Relaxed structures: AgCd on amorphous SiO2

The learned potential PET-MAD made the oxide and the electrode by melting and quenching. DFT then relaxed the atoms toward forces of 0.1 eV/Å.

A periodic stack of oxide and electrode (Ag32Cd31O68Si34), relaxed in r2SCAN:
165
Lattice="10.5 0 0 0 10.5 0 0 0 25.2697" pbc="T T T"
Si 6.019 5.115 0.247
O 8.414 2.893 0.427
Si 3.279 6.25 0.391
O 2.407 4.92 0.77
O 4.786 5.934 0.834
O 4.812 10.113 0.821
Si 3.465 0.555 0.851
Si 10.273 7.42 0.884
O 8.657 7.596 0.941
O 7.4 10.289 0.896
O 0.044 5.827 0.971
O 0.353 3.151 1.236
O 2.839 7.57 1.183
O 2.183 10.138 1.19
O 7.213 5.287 1.336
Si 0.991 4.64 1.502
Si 9.362 2.649 1.716
O 3.568 1.721 1.984
Si 7.826 6.642 1.956
Si 2.1 8.744 1.988
O 0.541 8.266 2.056
O 9.223 1.087 2.234
Si 7.728 0.391 2.36
O 6.777 1.668 2.615
O 6.629 7.475 2.642
O 8.879 3.631 2.906
O 1.085 4.704 3.12
O 8.963 6.351 3.06
O 5.079 3.535 3.321
Si 3.88 2.375 3.448
O 2.882 9.079 3.39
O 7.387 9.806 3.538
O 2.873 6.58 3.825
Si 6.178 2.429 3.908
Si 6.737 8.361 3.992
O 2.505 2.786 4.196
O 4.903 1.465 4.411
Si 3.566 7.989 4.396
Si 8.864 3.652 4.527
Si 1.299 3.834 4.475
Si 9.095 6.6 4.639
O 5.172 8.297 4.554
O 7.438 2.87 4.86
O 10.386 3.104 4.897
O 0.149 7.03 4.957
O 7.886 7.676 4.982
Si 1.732 6.569 5.064
O 8.767 5.116 5.237
O 1.686 5.007 5.563
O 2.628 7.8 5.785
Cd 3.304 0.157 7.208
Ag 4.037 2.842 7.703
Ag 8.139 9.142 7.698
Ag 6.102 0.698 7.827
Ag 8.936 1.348 7.77
Ag 1.223 1.953 7.798
Cd 4.893 5.538 7.774
Ag 6.842 3.424 8.011
Cd 5.382 8.447 8.162
Ag 9.544 4.194 8.315
Cd 0.489 9.712 8.288
Cd 1.877 4.604 8.412
Cd 7.663 6.414 8.751
Ag 0.059 6.892 9.171
Ag 2.964 6.811 9.69
Ag 3.127 9.563 9.772
Cd 10.202 2.186 10.213
Ag 7.454 1.327 10.392
Cd 4.687 1.618 10.37
Cd 8.486 9.173 10.453
Ag 6.441 3.987 10.781
Ag 5.514 6.674 10.895
Ag 5.678 9.524 10.959
Ag 9.194 5.17 11.05
Ag 0.776 8.84 11.076
Cd 3.5 4.155 11.16
Cd 2.133 0.996 11.584
Cd 1.319 6.103 11.951
Ag 3.299 8.208 12.248
Ag 9.916 0.493 12.436
Ag 0.862 3.369 12.462
Ag 8.441 2.914 12.61
Cd 9.302 7.761 12.787
Ag 7.17 5.583 13.007
Cd 7.158 0.265 13.097
Ag 4.359 0.126 13.403
Cd 5.676 2.975 13.381
Ag 4.357 5.621 13.471
Cd 5.879 8.11 13.476
Cd 1.581 9.875 14.11
Cd 2.942 2.381 14.272
Cd 9.6 4.867 14.352
Ag 1.839 5.046 14.617
Ag 0.182 1.976 14.808
Ag 9.329 9.82 14.985
Cd 3.151 7.618 15.104
Ag 0.356 7.343 15.195
Ag 8.031 7.278 15.211
Ag 7.999 1.798 15.286
Cd 6.985 4.356 15.748
Ag 5.285 1.75 15.879
Cd 6.572 9.736 16.037
Cd 4.137 4.379 16.17
Ag 5.577 6.813 16.272
Cd 3.68 10.133 16.711
Ag 0.699 0.364 16.974
Cd 1.675 3.134 16.983
Cd 9.341 3.464 17.245
Cd 9.395 8.632 17.646
Cd 0.59 5.801 17.809
Cd 8.072 6.11 17.841
Cd 3.452 6.451 18.054
Cd 1.697 8.61 18.206
O 6.971 10.152 19.415
O 8.832 1.555 19.708
O 1.219 1.84 19.911
O 6.107 7.291 19.884
O 6.384 2.328 20.137
O 3.824 2.573 20.129
Si 7.368 1.044 20.261
Si 6.523 8.818 20.3
Si 10.192 1.889 20.53
O 0.796 5.665 20.472
O 5.276 4.781 20.557
Si 5.173 3.167 20.82
Si 2.493 2.126 20.921
Si 5.919 6.172 21.12
O 10.021 3.387 21.201
O 5.454 9.512 21.374
O 7.66 8.648 21.5
O 10.257 0.711 21.613
Si 0.746 4.394 21.567
O 7.358 5.723 21.748
Si 1.055 6.73 21.727
O 2.55 7.295 21.656
O 2.035 3.443 21.769
O 7.365 0.67 21.874
O 2.846 0.897 21.916
O 0.096 7.982 22.048
O 5.012 6.954 22.225
O 5.024 2.916 22.438
Si 6.771 9.724 22.386
O 0.801 5.485 22.799
Si 3.629 7.566 22.831
Si 10.225 0.529 23.195
Si 2.723 0.107 23.327
O 7.4 2.917 23.269
Si 7.922 5.804 23.274
O 3.464 9.145 23.279
Si 9.791 8.249 23.438
O 8.591 7.22 23.522
O 9.231 9.784 23.536
O 1.151 10.465 23.663
O 9.856 1.98 23.812
Si 5.895 2.694 23.785
O 9.012 4.671 23.754
O 6.44 9.358 23.919
Si 8.739 3.112 24.127
O 3.254 6.62 24.09
O 6.591 5.777 24.173
O 5.889 1.226 24.401
O 3.265 1.028 24.571
O 0.263 7.974 24.713
O 5.526 3.644 25.052
Si 6.134 10.35 25.177

A periodic stack of oxide and electrode (Ag32Cd31O68Si34), relaxed in r2SCAN:
165
Lattice="10.5 0 0 0 10.5 0 0 0 27.1783" pbc="T T T"
O 4.983 5.761 0.255
Si 3.238 8.899 0.385
Si 4.898 4.214 0.719
O 6.425 3.697 0.842
O 9.094 4.369 0.766
Si 10.472 5.243 0.863
Si 5.562 7.098 0.965
O 1.311 4.367 1.13
O 6.935 10.351 1.083
O 4.321 8.086 1.271
O 2.532 9.981 1.338
Si 7.873 3.652 1.575
O 8.265 2.098 1.738
O 2.18 2.048 1.863
O 3.909 4.118 2.009
Si 2.35 3.629 2.128
O 10.255 6.266 2.095
Si 7.753 0.646 2.226
O 6.436 6.656 2.254
Si 2.316 0.569 2.494
O 9.023 10.232 2.587
O 7.616 4.381 3.007
O 1.002 0.16 3.315
O 6.802 0.864 3.509
Si 7.108 5.847 3.49
O 3.542 0.625 3.554
O 1.966 4.003 3.647
Si 10.02 6.765 3.611
O 10.421 8.311 3.689
Si 10.154 9.879 3.675
O 8.45 6.593 4.026
O 4.604 8.002 4.201
O 5.928 5.708 4.613
O 0.553 6.015 4.605
O 10.274 2.381 4.722
Si 1.804 5.039 4.872
Si 6.529 0.822 5.097
Si 3.64 0.886 5.149
O 3.215 5.824 5.086
Si 4.641 6.59 5.077
O 9.641 10.332 5.148
O 5.11 1.583 5.399
O 6.292 9.756 5.533
Si 4.912 8.89 5.564
Si 9.421 1.337 5.704
O 2.364 1.713 5.668
O 7.809 1.516 5.852
Si 0.975 2.532 5.882
O 3.709 9.93 5.889
O 1.398 4.075 6.125
O 4.935 7.493 6.464
O 10.47 1.716 6.946
Cd 4.615 3.904 7.397
Ag 7.11 9.706 8.888
Cd 8.487 4.164 9.105
Cd 2.132 8.067 9.114
Cd 9.805 8.873 9.068
Cd 1.345 0.594 9.243
Ag 6.306 2.071 9.181
Cd 5.056 7.552 9.195
Ag 0.107 6.086 9.312
Cd 4.218 10.347 9.338
Ag 3.424 2.543 9.589
Ag 7.795 6.946 9.634
Ag 5.743 4.905 9.712
Ag 2.864 5.377 9.664
Cd 8.955 1.254 9.896
Ag 0.667 3.357 9.879
Ag 6.208 0.036 11.359
Cd 5.354 3.07 11.854
Ag 7.489 5.095 11.94
Ag 9.601 7.184 11.961
Cd 1.177 9.307 12.024
Cd 3.287 0.97 12.116
Ag 0.344 1.539 12.135
Ag 2.532 3.748 12.11
Ag 3.998 8.668 12.068
Ag 4.639 5.851 12.275
Cd 1.886 6.517 12.306
Cd 10.213 4.332 12.398
Cd 6.745 7.845 12.433
Ag 8.046 2.29 12.452
Cd 8.784 9.967 12.452
Ag 5.756 1.108 13.795
Ag 8.685 5.696 14.472
Ag 1.872 2.324 14.648
Ag 2.74 10.056 14.57
Cd 0.334 7.801 14.749
Cd 3.848 4.42 14.826
Cd 10.424 0.177 14.908
Ag 1.101 5.087 14.975
Ag 3.201 7.237 14.957
Ag 8.091 8.482 15.044
Cd 9.568 3.027 15.187
Ag 6.001 6.421 15.219
Cd 6.636 3.564 15.295
Cd 5.343 9.283 15.37
Ag 7.746 0.784 15.673
Ag 4.332 1.721 15.997
Cd 8.772 6.171 17.23
Cd 1.262 6.793 17.346
Cd 1.857 9.785 17.312
Cd 9.546 9.061 17.537
Ag 10.082 1.326 17.606
Ag 0.37 4.135 17.682
Cd 4.026 7.534 17.853
Cd 2.34 2.066 18.001
Cd 6.779 8.331 17.957
Ag 6.066 5.441 18.089
Ag 4.591 10.352 18.14
Cd 8.088 3.358 18.2
Ag 7.38 0.587 18.486
Ag 5.248 2.699 18.529
Cd 3.26 4.796 18.474
O 10.346 8.177 20.072
Cd 5.416 0.838 20.693
O 0.656 2.743 20.72
O 0.195 5.53 20.88
O 1.418 0.015 21.06
Si 0.361 9.259 21.234
Si 10.17 7.01 21.267
Si 0.046 4.039 21.527
Si 1.296 1.555 21.669
O 8.986 3.741 21.737
O 9.483 9.926 21.774
O 8.667 6.883 21.881
O 2.63 2.298 22.267
O 0.635 7.96 22.253
O 6.429 3.568 22.375
O 3.495 7.622 22.445
O 8.081 1.374 22.616
O 6.302 8.028 22.556
Si 7.93 2.964 22.66
O 0.25 1.388 22.913
O 3.268 4.997 22.886
Si 9.393 0.505 22.963
O 0.844 4.101 22.95
Si 7.602 7.184 23.071
Si 2.386 3.654 23.187
Si 4.841 8.139 23.257
Si 3.226 6.457 23.612
O 6.964 5.854 23.707
O 4.657 9.64 23.814
Si 6.549 4.327 23.853
O 7.928 3.496 24.225
O 8.345 7.948 24.275
O 4.581 6.976 24.421
O 9.333 10.361 24.416
O 2.746 3.224 24.697
O 1.987 6.482 24.652
O 5.281 4.022 24.766
O 4.646 1.429 25.021
Si 9.294 8.923 25.137
Si 4.891 10.358 25.241
Si 4.208 2.939 25.32
O 0.263 8.313 25.289
O 6.416 10.118 25.712
Si 1.186 7.148 25.904
O 3.904 9.728 26.347
O 8.696 9.194 26.614
O 0.254 6.054 26.663
O 4.124 3.227 26.888
O 2.19 7.823 26.973
Si 7.139 9.402 26.969
O 6.54 7.917 27.163

A periodic stack of oxide and electrode (Ag32Cd31O68Si34), relaxed in r2SCAN:
165
Lattice="10.5 0 0 0 10.5 0 0 0 27.9475" pbc="T T T"
O 4.939 2.386 0.083
O 7.877 9.223 0.654
Si 9.258 8.377 0.805
Si 6.408 9.773 1.009
O 2.847 1.161 1.079
O 10.224 9.454 1.48
Si 5.541 2.216 1.573
O 6.315 0.795 1.651
O 9.483 7.02 1.7
O 5.923 8.619 2.007
O 6.181 3.661 2.085
O 0.632 1.163 2.215
O 1.639 6.838 2.275
O 3.864 5.234 2.36
Si 2.201 1.5 2.546
O 4.269 2.484 2.654
Si 10.177 10.492 2.691
Si 0.101 6.467 2.762
Si 4.799 4.043 2.946
O 0.042 4.858 2.962
Si 3.013 6.455 3.067
O 8.719 0.585 3.167
O 1.829 2.953 3.238
O 4.028 7.675 3.355
Si 5.55 8.209 3.493
O 2.797 0.413 3.618
Si 0.488 3.614 3.912
O 0.287 9.767 3.995
O 9.617 2.787 4.199
O 6.526 7.114 4.235
O 10.254 7.1 4.209
O 5.742 9.554 4.381
Si 8.641 1.524 4.517
O 5.007 4.338 4.497
O 2.505 6.02 4.518
O 7.093 1.941 4.897
Si 3.08 0.394 5.22
O 4.208 1.589 5.37
O 1.056 4.027 5.388
Si 0.177 10.174 5.556
O 9.38 0.665 5.711
Si 1.95 5.298 5.83
Si 6.892 6.968 5.839
Si 10.103 7.227 5.809
O 1.59 0.431 5.924
Si 5.76 1.813 5.891
O 3.808 9.614 5.966
Si 5.445 9.553 5.99
Si 4.949 4.564 6.103
O 8.507 6.855 6.111
O 10.391 8.756 6.304
O 6.039 5.718 6.431
O 0.814 6.309 6.493
O 3.387 4.872 6.569
O 6.221 8.268 6.585
O 6.053 0.404 6.67
O 5.582 3.193 6.736
Cd 7.746 0.375 8.978
Ag 0.07 1.139 9.064
Cd 8.375 3.058 9.176
Ag 2.325 9.477 9.344
Cd 1.652 6.719 9.394
Cd 2.856 1.716 9.467
Cd 10.076 8.893 9.554
Cd 3.707 4.592 9.712
Cd 9.398 6.047 9.666
Cd 4.422 7.444 9.717
Ag 0.862 3.814 9.882
Cd 7.229 8.22 9.973
Ag 5.081 10.249 9.99
Cd 6.636 5.13 10.586
Ag 5.242 2.395 11.188
Ag 9.141 4.071 11.656
Cd 0.157 1.28 11.973
Ag 0.913 5.758 12.043
Ag 8.509 9.855 12.032
Cd 2.921 10.454 12.218
Ag 2.47 2.956 12.293
Ag 0.603 8.755 12.326
Ag 4.465 5.049 12.405
Ag 5.908 7.502 12.403
Cd 8.77 6.957 12.48
Cd 5.807 10.471 12.743
Cd 3.058 7.503 12.862
Ag 7.849 1.997 13.002
Ag 7.138 4.698 13.549
Ag 0.003 3.417 13.942
Cd 4.922 2.763 14.001
Ag 2.424 4.922 14.307
Ag 7.379 8.714 14.484
Cd 9.511 0.364 14.701
Cd 0.284 6.875 14.679
Ag 4.523 8.991 14.944
Ag 5.216 6.268 14.996
Cd 1.689 9.529 15.105
Ag 6.724 0.904 15.499
Cd 8.156 6.109 15.813
Cd 3.904 0.988 16.017
Cd 1.206 1.968 16.05
Ag 8.809 2.829 16.157
Ag 2.777 6.91 16.298
Cd 6.251 3.863 16.466
Ag 9.475 8.622 16.459
Ag 0.488 4.729 16.596
Ag 3.449 4.017 16.675
Ag 6.473 8.875 17.144
Ag 5.229 6.29 17.838
Cd 8.494 0.341 17.899
Cd 3.684 9.091 17.917
Ag 0.872 10.163 17.921
Cd 0.808 7.159 18.312
Ag 5.652 0.859 18.372
Ag 10.416 2.372 18.549
Ag 2.813 1.633 18.591
Cd 8.255 7.379 18.669
Cd 4.813 3.522 19.245
Cd 1.974 4.351 19.235
Ag 9.68 4.996 19.243
Cd 7.739 2.579 19.527
Cd 6.927 5.252 19.877
O 9.163 9.706 20.542
O 1.549 8.858 21.095
O 7.124 8.247 21.39
Si 0.128 9.601 21.375
O 0.541 0.655 21.538
O 4.352 8.716 21.608
O 2.826 6.665 21.766
Si 8.317 9.244 21.899
Si 2.793 8.274 21.964
O 5.402 6.307 22.055
Si 5.702 7.921 22.13
O 1.185 3.008 22.453
O 9.785 8.849 22.607
O 3.457 4.358 22.711
Si 3.942 5.889 22.669
Si 0.67 1.537 22.86
O 7.577 10.185 23.017
Si 2.012 4.032 23.393
O 2.53 8.57 23.546
O 1.143 5.376 23.72
O 5.953 8.304 23.685
O 9.832 1.481 23.839
O 1.576 0.768 24.015
O 3.953 6.493 24.184
Si 6.872 9.479 24.322
O 2.289 3.323 24.809
Si 3.112 7.734 24.827
Si 0.274 0.804 25.037
O 10.001 7.054 24.97
Si 0.755 6.037 25.17
O 5.876 10.426 25.177
O 8.007 8.805 25.259
O 10.377 9.833 25.551
O 1.945 7.018 25.694
Si 9.523 8.439 25.702
O 3.935 8.714 25.798
O 0.457 1.95 26.185
Si 1.396 3.3 26.159
O 0.599 4.739 26.188
Si 4.712 10.052 26.266
O 3.634 0.751 26.5
O 9.648 8.007 27.248
O 2.476 3.097 27.338
Si 3.44 1.843 27.693
O 5.461 9.757 27.662
